Relaxed structures: Fm-3m La(111) on P63/mmc WSe2(0001)

3 cells of La(111) on 4 of WSe2(0001), with [11-2] along [11-20]; the film is strained by +2.5% and +2.5% in the plane and −2.2% along its normal. The learned potential PET-MAD placed the film on the substrate, for up to three pairs of terminations. DFT then relaxed up to 6 Å on each side of the interface, with the rest of the substrate held and the rest of the film rigid, and the same atoms of each slab alone.

The interface (La12Se32W16), relaxed in r2SCAN+rVV10:
60
Lattice="6.5986 0 0 -3.2993 5.7146 0 0 0 48" pbc="T T F"
Se 1.656 0.946 6.866
Se 4.955 0.946 6.866
Se 0.006 3.803 6.866
Se 3.306 3.803 6.866
W 0.004 1.898 8.53
W 3.303 1.898 8.53
W -1.646 4.755 8.53
W 1.653 4.755 8.53
Se 1.653 0.945 10.19
Se 4.953 0.945 10.19
Se 0.004 3.803 10.19
Se 3.303 3.803 10.19
Se 0 1.905 13.506
Se 3.299 1.905 13.506
Se -1.65 4.762 13.506
Se 1.65 4.762 13.506
W 1.65 0.952 15.172
W 4.949 0.952 15.172
W 0 3.81 15.172
W 3.299 3.81 15.172
Se 0 1.905 16.839
Se 3.299 1.905 16.839
Se -1.65 4.762 16.839
Se 1.65 4.762 16.839
Se 1.65 0.952 20.048
Se 4.949 0.952 20.048
Se 0 3.81 20.048
Se 3.299 3.81 20.048
W 0 1.905 21.714
W 3.299 1.905 21.714
W -1.65 4.762 21.714
W 1.65 4.762 21.714
Se 1.65 0.952 23.38
Se 4.949 0.952 23.38
Se 0 3.81 23.38
Se 3.299 3.81 23.38
Se -0.056 1.95 26.483
Se 3.245 1.933 26.707
Se -1.684 4.816 26.706
Se 1.58 4.819 26.704
W 1.435 1.091 28.315
W 5.052 1.091 28.316
W -0.05 3.672 28.316
W 3.244 3.859 28.342
Se 3.24 1.913 29.972
Se -1.662 4.83 29.971
Se 1.553 4.837 29.973
Se -0.056 1.951 30.171
La 3.218 3.908 32.489
La 3.198 0.12 32.593
La -0.096 1.963 33.169
La -1.412 4.262 35.623
La 2.406 2.083 35.676
La 1.906 5.589 35.687
La 3.114 0.38 38.713
La -0.186 2.285 38.713
La 3.114 4.189 38.713
La 5.309 0.368 41.425
La 2.01 2.273 41.425
La -1.289 4.178 41.425

The strained slab of Fm-3m La(111) alone (La12), relaxed in r2SCAN+rVV10:
12
Lattice="6.5986 0 0 -3.2993 5.7146 0 0 0 21.6" pbc="T T F"
La 2.85 0.59 6.338
La -0.482 2.54 6.335
La 2.872 4.448 6.335
La 5.045 0.607 9.147
La 1.74 2.513 9.12
La -1.558 4.414 9.171
La 2.847 0.605 12.3
La -0.452 2.51 12.3
La 2.847 4.415 12.3
La 5.043 0.593 15.011
La 1.744 2.498 15.011
La -1.555 4.403 15.011
